Relaxed structures: R3c BiAlO3(11-20) on P-4m2 CdZnTe2(100) [zincblende (110)]

2 cells of BiAlO3(11-20) on 3 of CdZnTe2(100), with [2-201] along [011]; the film is strained by +3.3% and +0.4% in the plane and −1.0% along its normal. The learned potential PET-MAD placed the film on the substrate, for up to three pairs of terminations. DFT then relaxed up to 6 Å on each side of the interface, with the rest of the substrate held and the rest of the film rigid, and the same atoms of each slab alone.

The interface (28 Al, 28 Bi, 15 Cd, 84 O, 30 Te and 15 Zn atoms), relaxed in r2SCAN+rVV10:
200
Lattice="4.4305 6.3806 0 -8.861 6.3806 0 0 0 53.76" pbc="T T F"
Te -2.219 4.465 6.872
Te 2.211 4.465 6.872
Te -2.219 10.846 6.872
Cd -4.434 5.92 7.591
Cd -0.004 5.92 7.591
Cd -4.434 12.3 7.591
Te -0.003 1.747 9.237
Zn -2.218 3.23 9.178
Zn 2.213 3.23 9.178
Te -4.434 8.128 9.237
Te -0.003 8.128 9.237
Zn -2.218 9.61 9.178
Cd 0 0 11.441
Te -2.215 4.653 11.441
Te 2.215 4.653 11.441
Cd -4.43 6.381 11.441
Cd 0 6.381 11.441
Te -2.215 11.034 11.441
Te 0 1.727 13.656
Zn -2.215 3.19 13.656
Zn 2.215 3.19 13.656
Te -4.431 8.108 13.656
Te 0 8.108 13.656
Zn -2.215 9.571 13.656
Cd 0 0 15.871
Te -2.215 4.653 15.871
Te 2.215 4.653 15.871
Cd -4.43 6.381 15.871
Cd 0 6.381 15.871
Te -2.215 11.034 15.871
Te 0 1.727 18.087
Zn -2.215 3.19 18.087
Zn 2.215 3.19 18.087
Te -4.431 8.108 18.087
Te 0 8.108 18.087
Zn -2.215 9.571 18.087
Cd 0 0 20.302
Te -2.215 4.653 20.302
Te 2.215 4.653 20.302
Cd -4.43 6.381 20.302
Cd 0 6.381 20.302
Te -2.215 11.034 20.302
Te 0 1.73 22.485
Zn -2.206 3.185 22.517
Te -4.489 8.157 22.459
Zn -2.207 9.518 22.482
Zn 2.165 3.263 22.563
Te 0.032 8.077 22.586
Cd -4.492 6.253 24.468
Te -2.143 4.815 24.614
Cd 4.359 6.298 24.623
Te -2.297 10.979 24.666
Te 2.184 4.607 24.857
Cd 0.088 6.551 24.995
Te -0.283 1.999 26.527
Zn -6.59 9.07 26.743
Zn -2.471 9.442 26.808
Te -4.355 7.617 26.887
Zn -2.47 3.802 27.026
Te -0.026 8.369 27.165
O -2.761 10.431 28.433
O -2.214 4.933 28.593
O 2.215 6.484 28.692
O -6.749 9.169 28.672
Bi -0.376 1.073 29.271
Bi -5.21 4.738 29.331
O -6.476 6.389 29.408
O -2.008 2.488 29.68
Bi -2.457 6.994 29.698
Al -5.89 8 29.702
Al 1.095 7.472 29.826
Al -1.327 4.16 29.946
Bi 1.883 4.613 29.936
O -0.12 5.962 29.957
Al -3.531 10.334 29.98
O -4.343 8.8 30.086
O 0.116 3.427 30.813
O -4.197 6.215 30.793
O 0.111 8.587 30.918
O -4.455 11.566 30.888
O -2.056 10.227 31.017
O 2.062 6.778 31.32
O -6.589 8.232 31.335
O -2.119 4.859 31.362
O -2.079 7.441 31.991
Al -1.158 9.12 32.27
Bi -2.628 2.569 32.366
Al 0.947 2.715 32.352
O 2.286 4.237 32.352
Al -3.426 5.726 32.407
Bi -0.375 5.946 32.44
Al 3.216 5.884 32.431
Bi -7.084 5.985 32.386
O 0.045 1.029 32.546
Bi -4.874 9.055 32.547
O -4.349 4.16 32.714
O 0.071 8.036 33.533
O -4.321 11.352 33.548
O 0.016 3.679 33.635
O -4.39 6.897 33.566
O -2.183 5.386 33.849
O -6.624 8.438 33.835
O -2.153 9.681 33.813
O 2.316 6.511 33.933
O -2.143 2.612 34.839
O -6.574 5.802 34.839
Al -1.207 4.25 35.039
Bi 1.793 4.268 35.031
Al -5.637 7.441 35.039
Al 1.009 7.44 35.044
Bi -2.637 7.458 35.031
Al -3.422 10.63 35.044
Bi -0.421 1.08 35.051
Bi -4.852 4.27 35.051
O 0.07 5.803 35.246
O -4.361 8.994 35.246
O 0.076 3.308 36.208
O -4.354 6.499 36.208
O 0.045 8.482 36.286
O -4.385 11.672 36.286
O 2.259 6.885 36.447
O -2.171 10.075 36.447
O -2.139 4.901 36.525
O -6.569 8.091 36.525
O 2.287 4.207 37.488
O -2.143 7.397 37.488
Bi -2.637 2.673 37.68
Al 1.008 2.655 37.693
Al -3.422 5.845 37.693
Al 3.224 5.846 37.687
Bi -7.068 5.863 37.68
Bi -0.421 5.865 37.7
Al -1.207 9.036 37.687
Bi -4.852 9.056 37.7
O 0.07 1.018 37.895
O -4.361 4.208 37.895
O 0.045 3.696 38.934
O -4.385 6.886 38.934
O 0.076 8.094 38.857
O -4.354 11.284 38.857
O -2.171 5.29 39.095
O -6.602 8.48 39.095
O 2.292 6.496 39.174
O -2.139 9.687 39.174
O -2.143 2.612 40.136
O -6.574 5.802 40.136
Bi -0.421 1.08 40.349
Bi -4.852 4.27 40.349
Al -1.207 4.25 40.336
Bi 1.793 4.268 40.328
Al -5.637 7.441 40.336
Al 1.009 7.44 40.342
Bi -2.637 7.458 40.328
Al -3.422 10.63 40.342
O 0.07 5.803 40.544
O -4.361 8.994 40.544
O 0.076 3.308 41.505
O -4.354 6.499 41.505
O 0.026 8.486 41.588
O -4.404 11.676 41.588
O -2.165 4.877 41.848
O 2.292 6.893 41.771
O -6.596 8.067 41.848
O -2.139 10.083 41.771
O 2.24 4.243 42.673
O -2.191 7.433 42.673
Bi -2.676 2.698 42.901
Bi -7.107 5.888 42.901
Al 3.211 5.79 43.008
Bi -0.443 5.918 42.962
Al -1.219 8.98 43.008
Bi -4.873 9.108 42.962
Al 0.977 2.765 43.082
Al -3.454 5.956 43.082
O 0.061 1.022 43.372
O -4.37 4.213 43.372
O -0.174 3.769 44.102
O -4.605 6.959 44.102
O 0.051 8.019 44.177
O -4.379 11.209 44.177
O -2.176 5.564 44.419
O -6.607 8.754 44.419
O 2.33 6.348 44.512
O -2.1 9.539 44.512
Al -1.326 4.336 45.345
Al -5.756 7.526 45.345
O -2.413 2.958 45.502
O -6.843 6.149 45.502
Bi -0.719 1.182 45.683
Bi -5.149 4.372 45.683
Al 0.726 8.11 45.85
Al -3.705 11.3 45.85
Bi 1.763 5.019 46.319
Bi -2.667 8.21 46.319
O -0.353 4.928 46.639
O -4.783 8.118 46.639
O 3.989 5.777 46.792
O -0.442 8.968 46.792
O 1.637 7.026 46.888
O -2.794 10.216 46.888

The strained slab of R3c BiAlO3(11-20) alone (28 Al, 28 Bi and 84 O atoms), relaxed in r2SCAN+rVV10:
140
Lattice="4.4305 6.3806 0 -8.861 6.3806 0 0 0 32" pbc="T T F"
O -0.507 3.788 6.838
O -4.937 6.98 6.838
O -2.738 5.584 6.881
O -7.168 8.775 6.88
O -2.63 1.977 7.13
O -7.061 5.171 7.13
Bi -0.557 1.706 7.483
Bi -4.988 4.898 7.483
Bi 1.428 4.266 7.819
Al -1.479 4.878 7.816
Bi -3.001 7.456 7.82
Al -5.909 8.07 7.816
O -0.216 6.143 8.082
O -4.646 9.333 8.082
Al 0.869 7.516 8.312
Al -3.561 10.708 8.311
O 0.091 3.125 9.16
O -4.338 6.315 9.16
O 0.021 8.697 9.286
O -4.41 11.887 9.286
O 2.116 6.929 9.448
O -2.314 10.12 9.447
O -2.138 4.81 9.489
O -6.568 8.001 9.489
O -2.154 7.383 10.35
O 2.275 4.192 10.35
Al 3.163 5.926 10.572
Al -1.268 9.118 10.572
Al 1.006 2.635 10.664
Bi -2.667 2.755 10.693
Al -3.424 5.825 10.664
Bi -7.098 5.946 10.693
Bi -0.441 5.948 10.758
Bi -4.871 9.138 10.758
O 0.066 1.036 11.004
O -4.364 4.227 11.004
O 0.046 8.031 11.825
O -4.384 11.222 11.825
O 0.057 3.71 11.905
O -4.373 6.901 11.904
O -2.147 5.31 12.057
O -6.578 8.5 12.056
O 2.284 6.471 12.157
O -2.146 9.661 12.158
O -2.157 2.616 13.119
O -6.588 5.806 13.119
Bi -0.435 1.084 13.331
Bi -4.865 4.274 13.331
Al -1.22 4.254 13.318
Bi 1.78 4.272 13.31
Al -5.651 7.445 13.318
Al 0.995 7.444 13.324
Bi -2.651 7.463 13.31
Al -3.436 10.634 13.324
O 0.056 5.807 13.526
O -4.374 8.998 13.526
O 0.063 3.312 14.488
O -4.368 6.503 14.488
O 0.032 8.486 14.565
O -4.399 11.676 14.565
O 2.246 6.889 14.726
O -2.185 10.079 14.726
O -2.152 4.905 14.805
O -6.583 8.095 14.805
O 2.273 4.211 15.767
O -2.157 7.401 15.767
Bi -2.651 2.677 15.959
Al 0.995 2.659 15.972
Al -3.436 5.849 15.972
Al 3.21 5.849 15.967
Bi -7.081 5.867 15.959
Bi -0.435 5.869 15.979
Al -1.22 9.04 15.967
Bi -4.865 9.059 15.979
O 0.056 1.022 16.174
O -4.374 4.212 16.174
O 0.063 8.098 17.136
O -4.368 11.288 17.136
O 0.032 3.7 17.214
O -4.399 6.89 17.214
O -2.185 5.294 17.375
O -6.615 8.484 17.375
O 2.278 6.5 17.453
O -2.152 9.691 17.453
O -2.157 2.616 18.416
O -6.588 5.806 18.416
Bi -0.435 1.084 18.628
Bi -4.865 4.274 18.628
Al -1.22 4.254 18.616
Bi 1.78 4.272 18.608
Al -5.651 7.445 18.616
Al 0.995 7.444 18.621
Bi -2.651 7.463 18.608
Al -3.436 10.634 18.621
O 0.056 5.807 18.823
O -4.374 8.998 18.823
O 0.063 3.312 19.785
O -4.368 6.503 19.785
O 0.013 8.49 19.868
O -4.418 11.68 19.868
O -2.179 4.881 20.127
O 2.278 6.896 20.05
O -6.609 8.071 20.127
O -2.152 10.087 20.05
O 2.226 4.247 20.953
O -2.205 7.437 20.953
Bi -2.69 2.702 21.181
Bi -7.12 5.892 21.181
Bi -0.456 5.921 21.242
Bi -4.887 9.112 21.242
Al 3.198 5.794 21.288
Al -1.233 8.984 21.288
Al 0.963 2.769 21.362
Al -3.467 5.96 21.362
O 0.047 1.026 21.651
O -4.383 4.216 21.651
O -0.188 3.773 22.382
O -4.618 6.963 22.382
O 0.038 8.023 22.457
O -4.393 11.213 22.457
O -2.19 5.568 22.699
O -6.62 8.758 22.699
O 2.317 6.353 22.792
O -2.114 9.543 22.792
Al -1.339 4.34 23.625
Al -5.77 7.53 23.625
O -2.426 2.962 23.781
O -6.857 6.152 23.781
Bi -0.733 1.186 23.963
Bi -5.163 4.376 23.963
Al 0.712 8.114 24.129
Al -3.718 11.304 24.129
Bi 1.75 5.023 24.598
Bi -2.681 8.214 24.598
O -0.366 4.932 24.919
O -4.797 8.122 24.919
O 3.975 5.782 25.071
O -0.455 8.972 25.071
O 1.623 7.03 25.168
O -2.807 10.22 25.168

The interface (28 Al, 28 Bi, 15 Cd, 84 O, 30 Te and 15 Zn atoms), relaxed in r2SCAN+rVV10:
200
Lattice="4.4305 6.3806 0 -8.861 6.3806 0 0 0 53.76" pbc="T T F"
Te -0.002 1.645 6.73
Te -4.432 8.025 6.73
Te -0.002 8.025 6.73
Zn -2.219 2.778 7.519
Zn -6.649 9.159 7.519
Zn -2.218 9.159 7.519
Cd 0.002 0.088 9.074
Cd -4.429 6.468 9.074
Cd 0.001 6.468 9.074
Te -2.216 4.718 9.243
Te 2.215 4.718 9.243
Te -2.216 11.098 9.243
Te 0 1.727 11.399
Zn -2.215 3.19 11.399
Zn 2.215 3.19 11.399
Te -4.431 8.108 11.399
Te 0 8.108 11.399
Zn -2.215 9.571 11.399
Cd 0 0 13.614
Te -2.215 4.653 13.614
Te 2.215 4.653 13.614
Cd -4.43 6.381 13.614
Cd 0 6.381 13.614
Te -2.215 11.034 13.614
Te 0 1.727 15.829
Zn -2.215 3.19 15.829
Zn 2.215 3.19 15.829
Te -4.431 8.108 15.829
Te 0 8.108 15.829
Zn -2.215 9.571 15.829
Cd 0 0 18.044
Te -2.215 4.653 18.044
Te 2.215 4.653 18.044
Cd -4.43 6.381 18.044
Cd 0 6.381 18.044
Te -2.215 11.034 18.044
Te 0 1.727 20.26
Zn -2.215 3.19 20.26
Zn 2.215 3.19 20.26
Te -4.431 8.108 20.26
Te 0 8.108 20.26
Zn -2.215 9.571 20.26
Te 2.221 4.681 22.402
Te -2.262 11.08 22.43
Cd -0.034 0.088 22.544
Te -2.176 4.66 22.511
Cd -4.42 6.349 22.457
Cd 0.019 6.406 22.5
Zn 2.156 3.126 24.52
Zn -2.195 9.512 24.532
Te -4.48 8.113 24.637
Te 0.084 8.212 24.646
Te -0.016 1.715 24.839
Zn -2.159 3.372 24.858
Te 1.965 4.977 26.408
Cd -4.652 6.224 26.663
Cd -4.292 12.324 26.65
Te -2.137 10.601 26.898
Te -2.231 4.858 27.059
Cd -0.234 6.835 27.06
O -4.875 7.187 28.599
O 0.048 3.204 28.81
O 0.059 8.128 28.837
O -4.634 12.232 28.842
Bi 1.929 4.163 29.226
Bi -2.907 7.84 29.479
O -4.151 9.499 29.579
O 0.333 5.607 29.676
Bi -4.532 3.743 29.822
Al -3.659 11.135 29.849
Al -0.984 4.201 30.008
Bi -0.263 1.315 30.082
O -2.252 2.756 30.136
Al -5.666 7.084 30.126
Al 0.952 7.261 30.116
O -6.574 5.607 30.175
O -1.846 9.341 30.926
O -1.971 5.37 31.032
O 2.41 6.572 30.983
O -6.548 8.346 31.048
O -4.19 6.945 31.17
O -0.031 3.542 31.457
O -4.311 11.335 31.502
O 0.201 7.933 31.56
O -4.166 4.17 32.122
Al -3.271 5.858 32.415
O 0.161 0.983 32.468
Al 3.243 5.826 32.511
Al -1.116 8.847 32.549
Bi -4.787 9.093 32.506
Al 1.1 2.633 32.569
Bi -2.495 2.667 32.595
Bi -0.312 5.695 32.558
O 2.351 4.151 32.726
Bi -7.003 5.794 32.69
O -2.042 7.282 32.867
O -2.046 4.782 33.677
O -6.451 8.077 33.697
O -2.074 10.025 33.711
O 2.322 6.797 33.791
O -4.271 6.412 33.964
O 0.124 8.51 34.009
O -4.306 11.586 33.994
O 0.192 3.256 34.078
O 0.165 5.734 34.992
O -4.266 8.924 34.992
Bi -0.329 1.01 35.183
Bi -4.759 4.2 35.183
Al -1.114 4.181 35.197
Bi 1.887 4.202 35.203
Al -5.544 7.372 35.197
Bi -2.544 7.392 35.203
Al 1.102 7.372 35.191
Al -3.329 10.563 35.191
O -2.053 2.545 35.399
O -6.483 5.735 35.399
O -2.077 5.223 36.438
O 2.384 6.43 36.361
O -6.508 8.413 36.438
O -2.046 9.621 36.361
O 0.137 3.627 36.599
O -4.294 6.817 36.599
O 0.17 8.023 36.678
O -4.261 11.213 36.678
O 0.165 0.948 37.64
O -4.266 4.139 37.64
Al 1.102 2.587 37.84
Al -3.329 5.777 37.84
Bi -0.329 5.795 37.832
Al 3.317 5.776 37.845
Bi -4.759 8.985 37.832
Al -1.114 8.967 37.845
Bi -2.544 2.607 37.852
Bi -6.974 5.797 37.852
O 2.378 4.14 38.047
O -2.053 7.33 38.047
O -2.046 4.835 39.009
O -6.477 8.026 39.009
O 2.353 6.818 39.087
O -2.077 10.008 39.087
O 0.137 8.412 39.248
O -4.294 11.602 39.248
O 0.169 3.238 39.326
O -4.261 6.428 39.326
O 0.165 5.734 40.289
O -4.266 8.924 40.289
Bi -0.329 1.01 40.481
Bi -4.759 4.2 40.481
Al -1.114 4.181 40.494
Bi 1.887 4.202 40.501
Al -5.544 7.372 40.494
Bi -2.544 7.392 40.501
Al 1.102 7.372 40.489
Al -3.329 10.563 40.489
O -2.053 2.545 40.696
O -6.483 5.735 40.696
O -2.096 5.227 41.741
O 2.384 6.43 41.658
O -6.527 8.418 41.741
O -2.046 9.621 41.658
O 0.17 3.634 41.923
O -4.261 6.824 41.923
O 0.143 7.999 42
O -4.287 11.189 42
O 0.117 0.984 42.825
O -4.313 4.174 42.825
Bi -2.565 2.659 43.115
Bi -6.995 5.849 43.115
Bi -0.368 5.82 43.054
Bi -4.799 9.01 43.054
Al 1.089 2.531 43.161
Al -3.342 5.722 43.161
Al 3.285 5.887 43.235
Al -1.146 9.078 43.235
O 2.369 4.144 43.524
O -2.062 7.335 43.524
O -2.071 4.76 44.33
O 2.134 6.891 44.255
O -6.502 7.95 44.33
O -2.296 10.081 44.255
O 0.132 8.686 44.572
O -4.299 11.876 44.572
O 0.208 3.09 44.665
O -4.223 6.28 44.665
Al 0.983 7.458 45.498
Al -3.448 10.648 45.498
O -0.105 6.08 45.654
O -4.535 9.271 45.654
Bi 1.589 4.304 45.836
Bi -2.841 7.494 45.836
Al -1.397 4.851 46.002
Al -5.827 8.041 46.002
Bi -0.359 1.761 46.471
Bi -4.79 4.951 46.471
O 1.956 8.05 46.792
O -2.475 11.24 46.792
O -2.564 5.709 46.944
O -6.995 8.899 46.944
O -0.486 3.767 47.04
O -4.916 6.957 47.04

The interface (28 Al, 28 Bi, 15 Cd, 84 O, 30 Te and 15 Zn atoms), relaxed in r2SCAN+rVV10:
200
Lattice="4.4305 6.3806 0 -8.861 6.3806 0 0 0 53.76" pbc="T T F"
Te -0.002 1.645 6.603
Te -4.432 8.025 6.603
Te -0.002 8.025 6.603
Zn -2.219 2.778 7.392
Zn -6.649 9.159 7.392
Zn -2.218 9.159 7.392
Cd 0.002 0.088 8.947
Cd -4.429 6.468 8.947
Cd 0.001 6.468 8.947
Te -2.216 4.718 9.117
Te 2.215 4.718 9.117
Te -2.216 11.098 9.117
Te 0 1.727 11.272
Zn -2.215 3.19 11.272
Zn 2.215 3.19 11.272
Te -4.431 8.108 11.272
Te 0 8.108 11.272
Zn -2.215 9.571 11.272
Cd 0 0 13.487
Te -2.215 4.653 13.487
Te 2.215 4.653 13.487
Cd -4.43 6.381 13.487
Cd 0 6.381 13.487
Te -2.215 11.034 13.487
Te 0 1.727 15.703
Zn -2.215 3.19 15.703
Zn 2.215 3.19 15.703
Te -4.431 8.108 15.703
Te 0 8.108 15.703
Zn -2.215 9.571 15.703
Cd 0 0 17.918
Te -2.215 4.653 17.918
Te 2.215 4.653 17.918
Cd -4.43 6.381 17.918
Cd 0 6.381 17.918
Te -2.215 11.034 17.918
Te 0 1.727 20.133
Zn -2.215 3.19 20.133
Zn 2.215 3.19 20.133
Te -4.431 8.108 20.133
Te 0 8.108 20.133
Zn -2.215 9.571 20.133
Te -2.23 4.619 22.299
Te 2.185 4.708 22.317
Cd -0.055 6.375 22.324
Te -2.185 11.123 22.304
Cd -0.01 0.058 22.414
Cd -4.386 6.452 22.426
Zn -2.201 3.008 24.435
Zn 2.14 3.317 24.547
Te -4.402 8.396 24.491
Zn -2.024 9.732 24.518
Te 0.004 8.046 24.561
Te 0.034 1.638 24.766
Te -2.602 5.06 25.991
Cd -0.142 6.211 26.663
Cd -4.363 12.271 26.719
Cd -5.119 7.054 26.771
Te -1.939 10.932 26.842
Te 2.046 4.557 26.898
O -5.372 8.373 28.499
O -3.528 2.703 28.717
O -1.162 6.206 28.664
Bi -3.147 4.87 28.806
O -8.271 6.356 28.886
Bi -7.367 8.306 29.483
Bi -0.919 8.231 29.813
O -3.742 10.271 29.755
O -1.526 3.868 29.892
O 0.9 6.866 30.033
Al -4.57 8.767 30.047
Al -2.5 2.214 30.135
Al -0.383 5.412 30.127
Bi 3.302 5.491 30.112
Al -7.099 5.267 30.164
O -6.107 6.754 30.284
O -1.244 1.265 30.987
O -5.966 9.427 31.022
O -1.54 10.616 31.172
O 0.629 4.504 31.297
O -1.345 6.432 31.253
O -3.685 7.841 31.27
O -3.704 2.685 31.406
O -3.835 12.214 31.474
O -3.8 5.426 32.443
Al 1.914 3.678 32.496
Al -4.693 3.775 32.519
Bi -5.482 6.827 32.523
Al -2.52 6.905 32.538
Al -0.279 0.632 32.592
O 0.671 2.213 32.553
Bi -1.045 3.69 32.639
O 2.76 5.437 32.592
Bi 0.991 6.859 32.629
Bi -3.262 9.988 32.667
O -1.548 8.579 32.86
O -1.636 1.52 33.681
O -6.051 4.738 33.726
O -1.577 5.909 33.842
O -5.988 9.21 33.843
O 0.626 4.422 33.92
O -3.76 7.603 33.931
O -3.812 3.148 34.079
O -8.294 6.32 34.099
O 0.624 7.013 35.013
O -3.807 10.204 35.013
Al -2.528 2.185 35.218
Bi 1.117 2.167 35.205
Al -6.959 5.376 35.218
Bi -3.313 5.357 35.205
Al -0.313 5.375 35.213
Bi 3.332 5.355 35.225
Bi -1.098 8.546 35.225
Al -4.744 8.565 35.213
O -1.59 3.822 35.42
O -6.02 7.013 35.42
O -1.596 6.317 36.382
O -6.026 9.507 36.382
O -1.565 1.144 36.459
O -5.995 4.334 36.459
O -3.779 2.74 36.62
O -8.21 5.931 36.62
O 0.619 4.724 36.699
O -3.812 7.915 36.699
O 0.624 2.228 37.662
O -3.807 5.418 37.662
Al -0.313 0.59 37.861
Al -4.744 3.78 37.861
Bi -1.098 3.76 37.874
Al 1.902 3.781 37.867
Bi -5.529 6.951 37.874
Al -2.528 6.971 37.867
Bi 1.117 6.952 37.853
Bi -3.313 10.143 37.853
O 2.841 5.417 38.069
O -1.589 8.608 38.069
O -1.596 1.532 39.031
O -6.026 4.722 39.031
O -1.565 5.929 39.108
O -5.995 9.12 39.108
O -3.812 3.129 39.348
O 0.651 4.335 39.269
O -8.242 6.319 39.348
O -3.779 7.526 39.269
O 0.624 7.013 40.31
O -3.807 10.204 40.31
Al -2.528 2.185 40.515
Bi 1.117 2.167 40.502
Al -6.959 5.376 40.515
Bi -3.313 5.357 40.502
Al -0.313 5.375 40.51
Bi 3.332 5.355 40.522
Bi -1.098 8.546 40.522
Al -4.744 8.565 40.51
O -1.59 3.822 40.717
O -6.02 7.013 40.717
O -1.596 6.317 41.679
O -6.026 9.507 41.679
O -1.545 1.236 41.785
O -5.976 4.426 41.785
O -3.782 2.769 41.901
O -8.212 5.959 41.901
O 0.591 4.709 42.028
O -3.84 7.899 42.028
O 0.605 2.212 42.888
O -3.825 5.403 42.888
Bi -1.141 3.579 43.014
Bi -5.572 6.769 43.014
Bi 1.145 6.882 43.146
Bi -3.286 10.073 43.146
Al -0.295 0.532 43.22
Al -4.725 3.723 43.22
Al 1.903 3.769 43.17
Al -2.527 6.959 43.17
O 2.841 5.417 43.318
O -1.589 8.607 43.318
O -1.674 5.773 44.318
O -6.104 8.963 44.318
O -1.526 1.502 44.413
O -5.956 4.692 44.413
O -3.691 3.213 44.647
O -8.121 6.404 44.647
O 0.752 4.194 44.672
O -3.679 7.384 44.672
O 0.578 6.805 45.362
O -3.852 9.995 45.362
Al -0.4 5.293 45.563
Al -4.83 8.483 45.563
Al -2.417 2.42 45.664
Al -6.847 5.611 45.664
Bi 1.259 2.202 45.893
Bi -3.171 5.392 45.893
O -1.426 3.841 46.022
O -5.856 7.032 46.022
Bi -0.732 8.25 46.3
Bi -5.163 11.441 46.3
O -1.379 6.237 46.889
O -5.81 9.427 46.889
O 1.11 8.608 47.163
O -3.32 11.799 47.163

The strained slab of R3c BiAlO3(11-20) alone (28 Al, 28 Bi and 84 O atoms), relaxed in r2SCAN+rVV10:
140
Lattice="4.4305 6.3806 0 -8.861 6.3806 0 0 0 32" pbc="T T F"
O -1.128 5.439 6.707
O -5.558 8.629 6.707
O -3.614 3.062 6.997
O -8.044 6.252 6.997
Bi -2.952 5.077 7.599
Bi -7.382 8.267 7.599
O 0.808 7.027 7.85
O -3.622 10.217 7.849
Bi 3.475 5.411 7.988
Bi -0.956 8.602 7.988
Al -0.192 5.612 8.191
Al -4.622 8.802 8.191
Al -2.611 2.104 8.301
Al -7.041 5.294 8.301
O -1.635 3.616 8.509
O -6.065 6.806 8.509
O -1.458 6.391 9.232
O 2.994 7.382 9.176
O -5.888 9.581 9.231
O -1.435 10.573 9.176
O 0.707 4.681 9.435
O -3.723 7.871 9.435
O 0.562 8.948 9.568
O -3.869 12.138 9.568
O 0.635 2.222 10.545
O -3.796 5.412 10.545
Al 1.934 3.722 10.642
Al -2.497 6.913 10.643
Al -0.303 0.575 10.7
Bi -1.057 3.688 10.707
Al -4.733 3.766 10.7
Bi -5.488 6.878 10.707
Bi 1.075 6.758 10.851
Bi -3.356 9.948 10.851
O 2.833 5.407 10.974
O -1.597 8.597 10.974
O -1.629 1.528 11.823
O -6.06 4.718 11.823
O -1.562 5.962 11.967
O -5.993 9.152 11.967
O 0.677 4.436 12.067
O -3.754 7.626 12.067
O -3.821 3.15 12.221
O -8.252 6.34 12.221
O 0.63 7.011 13.149
O -3.8 10.202 13.149
Bi 1.124 2.165 13.341
Bi -3.307 5.355 13.341
Al -0.307 5.373 13.349
Al -4.737 8.563 13.349
Al -2.522 2.183 13.354
Al -6.952 5.374 13.354
Bi 3.338 5.353 13.361
Bi -1.092 8.544 13.361
O -1.583 3.82 13.556
O -6.014 7.011 13.556
O -1.589 6.315 14.518
O -6.02 9.505 14.518
O -1.559 1.142 14.596
O -5.989 4.332 14.596
O -3.773 2.738 14.757
O 0.625 4.722 14.835
O -8.203 5.929 14.757
O -3.805 7.913 14.835
O 0.63 2.226 15.798
O -3.8 5.416 15.798
Al -0.307 0.588 15.997
Al -4.737 3.778 15.997
Bi -1.092 3.758 16.01
Al 1.909 3.779 16.003
Bi -5.522 6.949 16.01
Al -2.522 6.969 16.003
Bi 1.124 6.95 15.99
Bi -3.307 10.141 15.99
O 2.847 5.415 16.205
O -1.583 8.606 16.205
O -1.589 1.53 17.167
O -6.02 4.72 17.167
O -1.559 5.927 17.244
O -5.989 9.118 17.244
O 0.658 4.333 17.405
O -3.773 7.524 17.405
O -3.805 3.127 17.484
O -8.236 6.317 17.484
O 0.63 7.011 18.446
O -3.8 10.202 18.446
Bi 1.124 2.165 18.638
Bi -3.307 5.355 18.638
Al -0.307 5.373 18.646
Al -4.737 8.563 18.646
Al -2.522 2.183 18.652
Al -6.952 5.374 18.652
Bi 3.338 5.353 18.659
Bi -1.092 8.544 18.659
O -1.583 3.82 18.854
O -6.014 7.011 18.854
O -1.589 6.315 19.815
O -6.02 9.505 19.815
O -1.539 1.234 19.921
O -5.97 4.424 19.921
O -3.776 2.767 20.037
O -8.206 5.957 20.037
O 0.597 4.707 20.164
O -3.833 7.897 20.164
O 0.612 2.21 21.025
O -3.819 5.401 21.025
Bi -1.135 3.577 21.15
Bi -5.565 6.767 21.15
Al 1.909 3.767 21.306
Bi 1.151 6.88 21.282
Al -2.521 6.957 21.306
Bi -3.279 10.071 21.282
Al -0.288 0.53 21.357
Al -4.719 3.721 21.357
O 2.848 5.415 21.455
O -1.583 8.605 21.455
O -1.519 1.5 22.549
O -5.95 4.69 22.549
O -1.667 5.771 22.454
O -6.098 8.961 22.454
O -3.684 3.211 22.783
O 0.758 4.192 22.808
O -8.115 6.401 22.783
O -3.672 7.382 22.808
O 0.585 6.803 23.498
O -3.846 9.993 23.498
Al -0.393 5.291 23.7
Al -4.824 8.481 23.7
Al -2.41 2.418 23.8
Al -6.841 5.609 23.8
Bi 1.266 2.2 24.029
Bi -3.165 5.39 24.029
O -1.42 3.84 24.158
O -5.85 7.03 24.158
Bi -0.726 8.248 24.436
Bi -5.156 11.438 24.436
O -1.373 6.235 25.026
O -5.803 9.425 25.026
O 1.116 8.607 25.3
O -3.314 11.797 25.3
